Relaxed point defects in Mg2Zr5O12 (P-1)

Each is one defect in a periodic cell, named by the atoms that it adds and removes. Nearby atoms may have rearranged, and its site needn't be the most stable one. Unless it was free, the lattice is the bulk crystal's, which may come from another functional.

O in place of one Zr atom (Mg12O73Zr29, charge -2), loosely relaxed in r2SCAN:
114
Lattice="-7.0228 6.0983 -0.0098 2.0419 2.3802 -12.0148 -11.1896 -6.0944 0.0055" pbc="T T T"
O -8.657 4.823 -11.553
O -2.641 4.873 -11.576
O -9.903 -2.707 -11.463
O -7.661 -1.301 -11.505
O -10.836 3.388 -11.469
O -4.796 3.364 -11.515
Mg -6.63 4.242 -11.482
Mg -0.557 4.241 -11.489
Mg -5.666 -1.872 -11.436
Zr -10.834 1.275 -10.961
Zr -4.764 1.275 -10.987
Zr -5.723 7.409 -10.996
O -6.803 1.444 -10.921
O -12.862 1.509 -10.879
O -0.739 1.461 -10.926
O -4.326 -0.529 -10.052
O -5.28 5.555 -10.089
O -10.334 -0.509 -10.006
Zr -8.668 -1.823 -9.878
Zr -9.621 4.298 -9.862
Zr -3.571 4.314 -9.884
O -3.321 2.255 -9.762
O -15.471 2.227 -9.727
O -9.417 2.25 -9.669
O -7.281 3.834 -9.439
O -1.194 3.862 -9.429
O -6.313 -2.27 -9.341
Zr -7.487 1.833 -9.061
Zr -13.591 1.824 -9.002
Zr -1.44 1.849 -9.025
O -13.956 -0.228 -8.612
O -7.769 -0.231 -8.623
O 0.52 1.297 -8.588
O -8.736 5.858 -8.631
O -11.657 1.27 -8.456
O -5.554 1.303 -8.503
Zr -11.43 -0.789 -8.156
Zr -5.417 -0.771 -8.156
Zr -6.356 5.33 -8.22
O -4.63 4.087 -7.98
O -9.656 -1.957 -7.868
O -10.672 4.131 -7.946
Mg -9.573 -3.9 -7.11
O -8.394 1.837 -7.092
O -2.349 1.846 -7.098
O -14.525 1.976 -7.073
Mg -4.394 2.244 -7.067
Mg -10.482 2.264 -7.092
O -12.639 -1.496 -6.693
O -7.508 4.566 -6.68
O -6.586 -1.45 -6.561
Zr -14.614 -0.574 -6.618
Zr -2.431 -0.484 -6.624
Zr -8.498 -0.392 -6.646
O -4.363 0.098 -6.469
O -5.331 6.188 -6.53
O -10.431 0.114 -6.439
O -10.936 -3.927 -5.701
O -11.81 2.224 -5.53
O -5.74 2.213 -5.528
O -9.652 3.794 -5.472
O -3.622 3.798 -5.481
Zr -7.623 2.92 -5.395
Zr -13.715 2.82 -5.348
Zr -1.474 2.929 -5.332
O -8.573 -2.102 -5.19
O -13.906 0.507 -4.989
Mg -5.687 0.14 -4.919
Mg -11.793 0.161 -4.894
O -1.706 0.394 -4.901
O -7.762 0.556 -4.929
Mg -6.588 6.373 -4.875
O -5.444 -1.721 -4.092
O -12.042 -1.619 -4.136
O -6.493 4.336 -4.132
O -9.414 -2.157 -4.014
Zr -10.749 3.15 -3.846
Zr -4.671 3.148 -3.825
O -10.611 1.067 -3.478
O -4.597 1.065 -3.443
O -14.139 2.519 -3.362
O -8.405 2.64 -3.42
O -2.375 2.556 -3.399
O -16.725 0.785 -3.269
Zr -2.629 0.537 -2.98
Zr -14.779 0.559 -2.967
Zr -8.644 0.63 -2.998
O -8.696 -1.509 -2.887
O -14.963 -1.501 -2.611
O -9.848 4.622 -2.646
O -6.809 0.1 -2.266
Zr -12.579 -1.956 -2.204
Zr -6.479 -1.971 -2.174
O -12.849 0.128 -2.212
O -0.792 0.14 -2.211
Zr -7.487 4.216 -2.172
O -5.847 2.892 -2.009
O -11.775 2.937 -1.941
O -10.958 -3.122 -1.803
Zr -10.396 -4.949 -1.223
O -9.365 0.804 -1.106
O -15.378 0.877 -1.056
O -3.342 0.871 -1.079
Zr -11.416 1.065 -1.065
Zr -5.353 1.106 -1.081
Mg -10.499 4.218 -0.573
O -7.536 -2.445 -0.521
Mg -9.62 -1.954 -0.513
Mg -15.586 -1.79 -0.55
O -5.326 -1.011 -0.515
O -8.46 3.615 -0.51
O -6.28 5.097 -0.549
O -13.588 -2.445 -0.436
O -11.382 -0.974 -0.443

O in place of one Zr atom (Mg12O73Zr29, charge -4), loosely relaxed in r2SCAN:
114
Lattice="-7.0228 6.0983 -0.0098 2.0419 2.3802 -12.0148 -11.1896 -6.0944 0.0055" pbc="T T T"
O -7.667 -1.275 -11.555
O -2.653 4.933 -11.572
O -9.913 -2.684 -11.475
O -10.825 3.423 -11.452
O -4.8 3.383 -11.5
Mg -12.72 4.122 -11.492
Mg -6.632 4.257 -11.465
Mg -0.567 4.287 -11.511
O -8.651 4.862 -11.499
Zr -10.81 1.31 -11.013
Zr -5.736 7.417 -10.983
Zr -4.75 1.26 -10.949
O -6.785 1.434 -10.937
O -0.748 1.488 -10.922
O -12.839 1.585 -10.921
O -10.319 -0.473 -10.056
O -5.287 5.571 -10.086
Zr -8.657 -1.79 -9.901
O -4.198 -0.462 -9.933
Zr -3.565 4.324 -9.893
O -15.43 2.268 -9.777
O -3.289 2.28 -9.77
Zr -9.59 4.307 -9.834
O -9.387 2.247 -9.72
O -1.181 3.884 -9.454
O -6.283 -2.227 -9.372
O -7.264 3.828 -9.393
Zr -7.505 1.811 -9.036
Zr -13.561 1.854 -9.03
Zr -1.411 1.883 -8.993
O -13.898 -0.214 -8.674
O -7.77 -0.26 -8.562
O 0.558 1.333 -8.602
O -8.676 5.872 -8.588
O -11.621 1.314 -8.518
O -5.548 1.334 -8.53
Zr -11.427 -0.743 -8.205
Zr -5.392 -0.732 -8.155
Zr -6.36 5.372 -8.214
O -9.738 -1.989 -7.986
O -4.61 4.134 -7.987
O -10.648 4.128 -7.912
O -14.405 1.866 -7.113
O -2.365 1.937 -7.122
O -8.378 2.014 -7.129
Mg -10.467 2.245 -7.071
Mg -4.397 2.287 -7.065
Mg -9.523 -3.813 -6.945
O -12.615 -1.419 -6.688
Zr -14.579 -0.494 -6.661
Zr -8.518 -0.68 -6.569
Zr -2.454 -0.52 -6.611
O -7.453 4.696 -6.572
O -5.289 6.246 -6.555
O -6.441 -1.41 -6.524
O -10.398 0.139 -6.506
O -4.342 0.176 -6.497
O -11.071 -4.041 -5.769
O -8.635 -2.382 -5.59
O -11.814 2.241 -5.537
O -5.777 2.219 -5.544
O -3.635 3.848 -5.499
Zr -7.676 2.881 -5.376
O -9.659 3.811 -5.445
Zr -13.774 2.89 -5.335
Zr -1.491 2.992 -5.348
Mg -6.726 6.206 -5.084
O -13.904 0.503 -4.968
Mg -11.788 0.198 -4.945
Mg -5.702 0.158 -4.929
O -1.791 0.362 -4.892
O -7.839 0.462 -4.948
O -5.431 -1.66 -4.057
O -11.939 -1.592 -4.147
O -6.532 4.315 -4.119
Zr -10.797 3.136 -3.822
Zr -4.691 3.188 -3.849
O -9.285 -4.211 -3.469
O -4.575 1.127 -3.493
O -16.888 0.511 -3.374
O -10.66 1.05 -3.45
O -8.421 2.582 -3.417
O -2.36 2.586 -3.439
O -13.929 2.552 -3.331
Zr -8.706 0.428 -2.967
Zr -14.761 0.632 -2.993
Zr -2.648 0.555 -2.99
O -14.934 -1.475 -2.657
O -9.834 4.633 -2.66
O -8.662 -1.477 -2.413
O -6.744 0.22 -2.353
Zr -12.626 -1.911 -2.24
O -0.845 0.115 -2.175
O -12.897 0.189 -2.182
Zr -7.559 4.175 -2.182
Zr -6.565 -1.886 -2.132
O -5.832 2.949 -2.005
O -11.721 2.998 -1.89
O -11.151 -3.195 -1.771
Zr -10.488 -4.95 -1.184
O -15.477 0.772 -1.075
O -9.38 0.937 -1.102
O -3.366 0.921 -1.088
Zr -11.41 1.132 -1.074
Zr -5.376 1.156 -1.081
Mg -9.565 -1.924 -0.619
Mg -15.607 -1.704 -0.587
Mg -10.528 4.237 -0.567
O -13.618 -2.4 -0.455
O -11.372 -0.95 -0.503
O -5.346 -0.942 -0.524
O -8.484 3.629 -0.482
O -6.328 5.095 -0.534
O -7.346 -2.574 -0.371

O in place of one Zr atom (Mg12O73Zr29, charge -6), loosely relaxed in r2SCAN:
114
Lattice="-7.0228 6.0983 -0.0098 2.0419 2.3802 -12.0148 -11.1896 -6.0944 0.0055" pbc="T T T"
Mg -6.793 4.025 -11.593
O -8.815 4.807 -11.575
O -4.768 3.407 -11.542
Mg -0.629 4.265 -11.511
O -2.583 4.81 -11.529
O -7.472 -1.631 -11.429
Mg -12.63 4.068 -11.427
O -10.151 -2.821 -11.322
O -10.813 3.299 -11.194
O -6.787 1.784 -11.096
Zr -4.82 1.29 -10.978
O -12.842 1.499 -10.995
Zr -5.675 7.373 -11.026
Zr -10.721 1.173 -10.903
O -0.792 1.319 -10.921
O -8.791 0.327 -10.547
Zr -8.924 -1.761 -10.125
O -10.914 -0.718 -10.084
O -4.274 -0.488 -10.028
O -5.25 5.556 -9.992
Zr -9.598 4.288 -9.759
Zr -3.575 4.26 -9.846
O -15.487 2.249 -9.724
O -3.384 2.196 -9.747
O -7.393 3.779 -9.424
O -9.615 2.309 -9.328
O -1.429 3.751 -9.258
Zr -7.7 1.588 -9.243
O -12.994 3.694 -9.227
Zr -13.611 1.816 -9.141
Zr -1.453 1.776 -9.096
O -5.654 1.301 -8.673
O -13.938 -0.265 -8.6
O -8.693 5.83 -8.559
O -7.625 -0.383 -8.463
O -11.732 1.192 -8.462
O 0.471 1.279 -8.506
Zr -5.437 -0.753 -8.167
Zr -6.403 5.28 -8.231
Zr -11.545 -0.826 -8.138
O -9.758 -1.946 -8.04
O -4.627 4.04 -7.947
O -10.613 4.214 -7.829
Mg -10.479 2.21 -7.257
Mg -9.541 -3.827 -7.157
Mg -4.474 2.183 -7.182
O -8.378 1.838 -7.086
O -2.365 1.844 -7.103
O -14.515 1.891 -7.139
O -12.651 -1.553 -6.59
Zr -14.609 -0.528 -6.642
Zr -8.518 -0.511 -6.608
Zr -2.45 -0.487 -6.608
O -7.473 4.626 -6.575
O -6.486 -1.404 -6.486
O -10.46 0.083 -6.489
O -4.378 0.198 -6.526
O -5.316 6.163 -6.548
O -11.821 2.421 -5.703
O -10.862 -3.972 -5.577
O -8.751 -2.314 -5.558
O -5.717 2.246 -5.555
Zr -13.737 2.899 -5.514
Zr -7.642 2.847 -5.396
Zr -1.561 2.803 -5.393
O -3.555 3.857 -5.401
O -9.573 3.93 -5.348
O -13.771 0.501 -5.04
O -7.737 0.507 -4.96
Mg -5.687 0.157 -4.937
O -1.733 0.526 -4.935
Mg -6.592 6.195 -4.883
Mg -11.736 0.048 -4.848
O -11.519 -1.917 -4.22
O -5.532 -1.674 -4.068
O -6.365 4.317 -4.109
O -10.409 1.226 -3.947
Zr -10.838 3.213 -3.913
Zr -9.735 -3.044 -3.827
Zr -4.651 3.137 -3.836
O -16.462 1.042 -3.676
O -7.402 -3.452 -3.554
O -4.504 1.06 -3.523
O -8.188 2.631 -3.38
O -2.297 2.616 -3.392
Zr -14.575 0.543 -3.046
Zr -8.725 0.622 -2.982
O -8.712 -1.411 -2.91
Zr -2.505 0.499 -2.92
O -12.483 -0.005 -2.808
O -15.01 -1.383 -2.579
O -9.951 4.623 -2.62
O -0.651 0.018 -2.477
O -6.805 0.185 -2.264
Zr -12.417 -1.982 -2.199
Zr -6.67 -1.908 -2.208
O -11.946 2.89 -2.094
Zr -7.361 4.197 -2.096
O -10.679 -2.949 -1.962
O -5.664 2.881 -1.973
O -9.705 0.968 -1.302
O -14.1 1.195 -1.272
O -3.312 0.846 -1.084
Zr -5.331 1.06 -1.076
Zr -11.869 1.141 -1.007
O -13.52 -2.504 -0.557
Mg -15.588 -1.904 -0.571
O -5.356 -1.041 -0.551
O -11.573 -0.859 -0.572
Mg -10.515 4.138 -0.607
O -7.611 -2.379 -0.47
O -8.505 3.535 -0.524
O -6.29 4.873 -0.434
Mg -9.714 -2.175 -0.273

O in place of one Zr atom (Mg12O73Zr29, charge +1, atomic moments summing to 2.6 μB), loosely relaxed in r2SCAN:
114
Lattice="-7.0228 6.0983 -0.0098 2.0419 2.3802 -12.0148 -11.1896 -6.0944 0.0055" pbc="T T T"
O -8.611 4.825 -11.56
O -2.637 4.888 -11.575
O -7.633 -1.153 -11.494
O -10.793 3.39 -11.515
O -4.763 3.379 -11.493
Mg -0.619 4.249 -11.458
Mg -5.673 -1.838 -11.412
Mg -6.606 4.199 -11.439
O -10.073 -2.742 -11.219
Zr -10.786 1.279 -10.983
Zr -4.748 1.292 -10.928
O -0.804 1.419 -10.916
O -12.798 1.468 -10.895
O -6.773 1.548 -10.94
Zr -5.768 7.445 -10.858
Zr -8.659 -1.814 -9.985
O -10.332 -0.451 -10.005
O -4.254 -0.521 -10.034
O -5.259 5.548 -10.022
Zr -9.585 4.309 -9.858
Zr -3.547 4.34 -9.835
O -15.405 2.217 -9.723
O -9.384 2.251 -9.737
O -3.335 2.283 -9.705
O -6.238 -2.262 -9.38
O -7.288 3.84 -9.364
O -1.227 3.875 -9.387
Zr -7.495 1.812 -9.055
Zr -13.528 1.849 -9.021
Zr -1.445 1.856 -9.046
O -13.856 -0.227 -8.588
O -7.715 -0.241 -8.581
O -5.534 1.311 -8.574
O 0.531 1.335 -8.617
O -8.714 5.874 -8.582
O -11.612 1.299 -8.449
Zr -11.42 -0.759 -8.171
Zr -5.388 -0.76 -8.19
Zr -6.35 5.348 -8.21
O -9.674 -1.947 -7.934
O -10.626 4.14 -7.92
O -4.59 4.137 -7.921
Mg -9.507 -3.837 -7.161
O -14.406 1.903 -7.06
O -8.385 1.915 -7.086
O -2.343 1.919 -7.081
Mg -10.469 2.248 -7.086
Mg -4.43 2.248 -7.126
Zr -8.5 -0.532 -6.66
Zr -14.585 -0.469 -6.635
Zr -2.455 -0.503 -6.626
O -5.302 6.301 -6.576
O -6.47 -1.452 -6.538
O -12.579 -1.407 -6.532
O -4.354 0.175 -6.501
O -7.452 4.689 -6.545
O -10.387 0.118 -6.449
O -10.91 -3.777 -5.635
O -11.761 2.221 -5.482
O -5.756 2.284 -5.531
O -8.661 -2.296 -5.446
Zr -13.667 2.888 -5.384
Zr -7.672 2.908 -5.427
Zr -1.615 2.922 -5.428
O -9.643 3.862 -5.427
O -3.61 3.907 -5.425
Mg -6.652 6.248 -5.056
Mg -5.717 0.083 -4.976
Mg -11.747 0.114 -4.92
O -7.782 0.439 -4.925
O -13.833 0.491 -4.898
O -1.709 0.499 -4.899
O -5.428 -1.754 -4.055
O -6.485 4.428 -4.057
O -11.593 -1.792 -3.963
Zr -9.802 -2.945 -3.948
Zr -4.729 3.16 -3.867
O -16.624 1.133 -3.754
Zr -10.718 3.115 -3.833
O -4.599 1.049 -3.545
O -2.445 2.652 -3.452
O -7.387 -3.452 -3.379
O -10.655 1.041 -3.423
O -8.414 2.588 -3.434
Zr -8.687 0.471 -2.989
Zr -14.823 0.598 -3.044
Zr -2.736 0.601 -3.041
O -9.044 -1.53 -2.585
O -14.995 -1.436 -2.582
O -9.665 4.685 -2.603
O -6.799 0.079 -2.282
O -0.612 0.39 -2.32
Zr -12.825 -1.848 -2.191
O -12.949 0.196 -2.244
Zr -7.523 4.158 -2.224
Zr -6.469 -1.942 -2.12
O -5.881 2.854 -2.063
O -11.133 -3.571 -2.019
O -11.737 2.974 -1.94
O -11.118 -4.808 -1.487
O -9.346 0.871 -1.101
O -3.327 0.929 -1.134
Zr -11.376 1.078 -1.088
O -15.36 0.785 -0.988
Zr -5.383 1.114 -1.035
O -11.404 -1.062 -0.643
Mg -10.519 4.221 -0.552
O -13.58 -2.487 -0.472
O -7.441 -2.46 -0.456
Mg -9.498 -1.851 -0.526
Mg -15.62 -1.778 -0.502
O -5.305 -0.966 -0.511
O -6.395 4.929 -0.498
O -8.334 3.612 -0.438

O in place of one Zr atom (Mg12O73Zr29, charge -1, atomic moments summing to 0.9 μB), loosely relaxed in r2SCAN:
114
Lattice="-7.0228 6.0983 -0.0098 2.0419 2.3802 -12.0148 -11.1896 -6.0944 0.0055" pbc="T T T"
O -8.652 4.813 -11.557
O -2.634 4.863 -11.582
O -9.894 -2.713 -11.46
O -7.659 -1.301 -11.495
O -10.844 3.384 -11.474
O -4.788 3.36 -11.523
Mg -6.624 4.233 -11.485
Mg -0.552 4.234 -11.486
Mg -5.667 -1.855 -11.434
Zr -4.77 1.28 -10.987
Zr -5.715 7.404 -10.993
Zr -10.85 1.275 -10.93
O -12.88 1.501 -10.875
O -6.806 1.455 -10.918
O -0.729 1.461 -10.931
O -4.359 -0.539 -10.066
O -5.252 5.557 -10.084
O -10.34 -0.519 -9.998
Zr -8.672 -1.824 -9.868
Zr -9.637 4.307 -9.87
Zr -3.554 4.312 -9.88
O -3.325 2.247 -9.764
O -15.483 2.225 -9.704
O -9.417 2.265 -9.667
O -7.265 3.848 -9.442
O -1.197 3.856 -9.429
O -6.329 -2.272 -9.324
Zr -7.482 1.854 -9.066
Zr -13.597 1.822 -8.996
Zr -1.439 1.84 -9.037
O -13.927 -0.234 -8.588
O -7.768 -0.215 -8.627
O 0.515 1.288 -8.587
O -8.759 5.858 -8.641
O -11.65 1.279 -8.484
O -5.553 1.301 -8.509
Zr -11.449 -0.788 -8.155
Zr -5.436 -0.768 -8.154
Zr -6.334 5.328 -8.223
O -10.692 4.14 -7.952
O -4.614 4.084 -7.975
O -9.652 -1.942 -7.848
Mg -9.57 -3.908 -7.133
O -8.395 1.841 -7.094
O -2.345 1.836 -7.099
O -14.529 1.991 -7.054
Mg -4.395 2.237 -7.07
Mg -10.488 2.273 -7.108
O -12.626 -1.519 -6.676
Zr -8.513 -0.342 -6.675
O -7.508 4.58 -6.685
Zr -14.604 -0.588 -6.603
Zr -2.44 -0.475 -6.635
O -6.645 -1.445 -6.531
O -4.38 0.092 -6.468
O -5.32 6.185 -6.528
O -10.447 0.141 -6.448
O -10.911 -3.93 -5.69
O -11.822 2.232 -5.54
O -5.746 2.217 -5.531
O -9.654 3.8 -5.483
O -3.61 3.79 -5.465
Zr -13.694 2.836 -5.356
Zr -7.613 2.947 -5.413
Zr -1.466 2.892 -5.353
O -8.738 -2.142 -5.122
O -13.878 0.489 -4.972
Mg -5.69 0.147 -4.911
Mg -11.787 0.178 -4.893
O -1.704 0.412 -4.911
O -7.77 0.537 -4.929
Mg -6.579 6.367 -4.878
O -5.439 -1.722 -4.094
O -11.89 -1.642 -4.139
O -6.488 4.347 -4.131
O -9.487 -2.249 -3.979
Zr -10.734 3.164 -3.857
Zr -4.675 3.149 -3.824
O -10.589 1.083 -3.505
O -4.585 1.07 -3.445
O -14.178 2.55 -3.372
O -2.335 2.573 -3.399
O -8.394 2.655 -3.426
O -16.71 0.81 -3.277
O -8.889 -1.523 -2.95
Zr -2.615 0.547 -2.98
Zr -14.771 0.559 -2.964
Zr -8.624 0.686 -3.004
O -9.839 4.628 -2.651
O -14.963 -1.503 -2.605
O -6.819 0.048 -2.289
Zr -12.575 -1.964 -2.175
Zr -6.421 -1.993 -2.158
O -12.818 0.115 -2.248
O -0.774 0.151 -2.217
Zr -7.477 4.227 -2.159
O -5.856 2.88 -2.013
O -11.753 2.925 -1.945
O -10.937 -3.109 -1.801
Zr -10.385 -4.948 -1.208
O -9.361 0.781 -1.114
O -15.367 0.889 -1.057
O -3.338 0.879 -1.085
Zr -11.41 1.044 -1.054
Zr -5.35 1.101 -1.088
O -7.568 -2.418 -0.558
Mg -10.483 4.21 -0.569
O -6.273 5.098 -0.552
Mg -9.636 -1.948 -0.482
Mg -15.586 -1.803 -0.544
O -5.316 -1.021 -0.512
O -8.451 3.608 -0.51
O -13.582 -2.445 -0.427
O -11.395 -0.977 -0.424

O in place of one Zr atom (Mg12O73Zr29, charge -3, atomic moments summing to 0.9 μB), loosely relaxed in r2SCAN:
114
Lattice="-7.0228 6.0983 -0.0098 2.0419 2.3802 -12.0148 -11.1896 -6.0944 0.0055" pbc="T T T"
O -2.64 4.886 -11.569
O -9.934 -2.713 -11.47
O -7.667 -1.31 -11.542
O -4.789 3.359 -11.514
Mg -12.719 4.105 -11.451
Mg -6.631 4.225 -11.518
Mg -0.574 4.261 -11.495
O -8.667 4.844 -11.526
O -10.831 3.39 -11.403
Zr -4.712 1.228 -10.969
Zr -10.849 1.295 -10.958
O -6.755 1.415 -10.955
Zr -5.732 7.405 -10.999
O -0.753 1.453 -10.921
O -12.887 1.564 -10.9
O -5.263 5.567 -10.067
O -10.361 -0.515 -10.035
Zr -8.693 -1.809 -9.917
O -4.161 -0.453 -9.892
Zr -3.57 4.316 -9.891
Zr -9.573 4.285 -9.83
O -9.382 2.221 -9.681
O -15.462 2.254 -9.747
O -3.306 2.267 -9.75
O -7.256 3.826 -9.454
O -6.252 -2.246 -9.358
O -1.195 3.862 -9.422
Zr -7.457 1.821 -9.093
Zr -1.431 1.847 -9.011
Zr -13.594 1.858 -9.001
O -7.773 -0.235 -8.672
O -13.922 -0.212 -8.601
O 0.539 1.316 -8.592
O -8.656 5.844 -8.58
O -11.649 1.296 -8.514
O -5.551 1.297 -8.475
Zr -11.451 -0.766 -8.179
Zr -6.365 5.335 -8.21
Zr -5.354 -0.77 -8.139
O -4.616 4.091 -7.975
O -9.674 -1.938 -7.899
O -10.631 4.097 -7.912
Mg -9.57 -3.88 -7.109
O -8.366 1.831 -7.115
O -2.345 1.856 -7.104
O -14.526 2.048 -7.089
Mg -10.473 2.24 -7.087
Mg -4.386 2.241 -7.053
O -12.617 -1.474 -6.672
Zr -8.49 -0.369 -6.71
O -7.478 4.539 -6.654
O -6.573 -1.419 -6.563
Zr -14.613 -0.592 -6.62
Zr -2.401 -0.538 -6.595
O -10.436 0.164 -6.503
O -5.322 6.201 -6.539
O -4.329 0.083 -6.446
O -10.942 -3.938 -5.704
O -11.836 2.228 -5.542
O -5.733 2.193 -5.52
O -9.642 3.759 -5.451
O -3.619 3.795 -5.488
Zr -7.638 2.846 -5.351
O -8.713 -2.09 -5.325
Zr -13.704 2.876 -5.345
Zr -1.474 2.921 -5.339
O -13.909 0.518 -5.005
O -7.768 0.518 -4.953
Mg -5.689 0.127 -4.889
Mg -11.801 0.16 -4.946
O -1.691 0.373 -4.897
Mg -6.599 6.342 -4.893
O -9.509 -1.672 -4.301
O -5.466 -1.744 -4.075
O -12.066 -1.605 -4.137
O -6.511 4.304 -4.129
Zr -10.746 3.103 -3.809
Zr -4.675 3.139 -3.83
O -10.656 1.033 -3.503
O -4.561 1.07 -3.468
O -7.203 -3.526 -3.38
O -2.368 2.549 -3.41
O -8.424 2.553 -3.404
O -16.741 0.789 -3.301
Zr -8.734 0.347 -3.03
Zr -2.623 0.525 -2.976
Zr -14.787 0.581 -2.998
O -14.957 -1.493 -2.646
O -9.851 4.602 -2.638
O -6.749 0.157 -2.379
Zr -12.621 -1.94 -2.195
O -8.638 -1.491 -2.218
O -0.79 0.076 -2.234
O -12.884 0.154 -2.191
Zr -7.531 4.138 -2.188
Zr -6.566 -1.936 -2.119
O -5.823 2.91 -2.006
O -11.781 2.928 -1.942
O -11.064 -3.177 -1.808
Zr -10.43 -4.978 -1.257
O -9.405 0.931 -1.161
O -15.415 0.85 -1.09
O -3.342 0.9 -1.091
Zr -11.43 1.094 -1.053
Zr -5.372 1.105 -1.099
Mg -9.626 -1.958 -0.552
Mg -15.614 -1.777 -0.558
Mg -10.515 4.206 -0.575
O -11.397 -0.973 -0.451
O -5.317 -0.965 -0.535
O -8.466 3.613 -0.483
O -6.305 5.087 -0.542
O -13.628 -2.415 -0.426
O -7.258 -2.635 -0.328

O in place of one Zr atom (Mg12O73Zr29, charge -5, atomic moments summing to 0.9 μB), loosely relaxed in r2SCAN:
114
Lattice="-7.0228 6.0983 -0.0098 2.0419 2.3802 -12.0148 -11.1896 -6.0944 0.0055" pbc="T T T"
Mg -6.778 4.018 -11.598
O -8.803 4.793 -11.564
O -7.514 -1.549 -11.48
O -4.746 3.419 -11.542
Mg -0.642 4.27 -11.48
O -2.586 4.826 -11.532
Mg -12.58 4.203 -11.406
O -10.168 -2.813 -11.281
O -10.819 3.308 -11.183
O -6.754 1.827 -11.105
Zr -4.784 1.308 -10.975
O -12.844 1.486 -10.993
Zr -5.683 7.354 -11.037
Zr -10.794 1.179 -10.943
O -0.788 1.307 -10.92
O -8.61 0.181 -10.657
Zr -9.001 -1.795 -10.031
O -10.839 -0.667 -10.048
O -4.257 -0.487 -10.03
O -5.251 5.56 -9.991
Zr -3.567 4.272 -9.85
O -15.459 2.264 -9.778
Zr -9.569 4.244 -9.753
O -3.37 2.215 -9.735
O -9.562 2.196 -9.44
O -7.396 3.757 -9.388
Zr -7.647 1.57 -9.251
O -13.039 3.734 -9.297
O -1.391 3.77 -9.305
Zr -13.609 1.84 -9.107
Zr -1.437 1.782 -9.094
O -5.63 1.284 -8.667
O -13.919 -0.257 -8.582
O -8.686 5.825 -8.566
O -11.735 1.232 -8.46
O 0.486 1.287 -8.506
O -7.638 -0.385 -8.449
Zr -5.422 -0.769 -8.17
Zr -6.402 5.284 -8.221
Zr -11.573 -0.796 -8.124
O -9.786 -1.965 -8.019
O -4.626 4.045 -7.949
O -10.603 4.16 -7.861
O -14.529 1.937 -7.155
Mg -10.476 2.188 -7.208
Mg -4.457 2.181 -7.178
Mg -9.559 -3.841 -7.116
O -8.38 1.84 -7.095
O -2.354 1.846 -7.115
O -12.656 -1.56 -6.593
Zr -14.625 -0.555 -6.627
Zr -8.523 -0.503 -6.594
Zr -2.438 -0.505 -6.612
O -7.469 4.62 -6.569
O -6.484 -1.406 -6.49
O -10.473 0.093 -6.496
O -4.363 0.17 -6.536
O -5.321 6.168 -6.539
O -11.838 2.409 -5.684
O -5.715 2.219 -5.558
O -10.865 -3.979 -5.55
O -8.761 -2.291 -5.528
Zr -13.747 2.907 -5.5
Zr -7.635 2.844 -5.397
Zr -1.567 2.792 -5.393
O -3.563 3.83 -5.42
O -9.581 3.908 -5.361
O -13.796 0.505 -5.044
O -7.742 0.492 -4.951
Mg -5.682 0.146 -4.944
O -1.751 0.521 -4.946
Mg -6.604 6.192 -4.851
Mg -11.753 0.055 -4.839
O -11.546 -1.909 -4.223
O -5.541 -1.681 -4.063
O -6.357 4.301 -4.114
O -10.409 1.22 -3.945
Zr -10.837 3.208 -3.909
Zr -9.756 -3.043 -3.813
Zr -4.647 3.12 -3.838
O -16.471 1.046 -3.655
O -7.419 -3.439 -3.54
O -4.515 1.047 -3.507
O -8.19 2.624 -3.381
O -2.317 2.604 -3.399
Zr -14.587 0.555 -3.034
Zr -8.727 0.62 -2.978
Zr -2.513 0.491 -2.919
O -8.75 -1.424 -2.81
O -12.496 0.013 -2.799
O -14.979 -1.39 -2.588
O -9.95 4.615 -2.615
O -0.647 0.01 -2.517
O -6.81 0.181 -2.257
Zr -12.467 -1.976 -2.22
Zr -6.661 -1.904 -2.202
O -11.95 2.887 -2.086
Zr -7.364 4.194 -2.114
O -10.734 -2.956 -1.979
O -5.654 2.894 -1.969
O -9.716 0.95 -1.296
O -14.133 1.192 -1.243
O -3.301 0.85 -1.076
Zr -5.321 1.064 -1.082
Zr -11.871 1.147 -1.003
Mg -15.607 -1.906 -0.583
O -11.594 -0.862 -0.57
Mg -10.511 4.13 -0.602
O -13.536 -2.511 -0.543
Mg -9.695 -2.011 -0.45
O -5.348 -1.041 -0.549
O -8.494 3.528 -0.527
O -6.3 4.898 -0.451
O -7.602 -2.379 -0.443
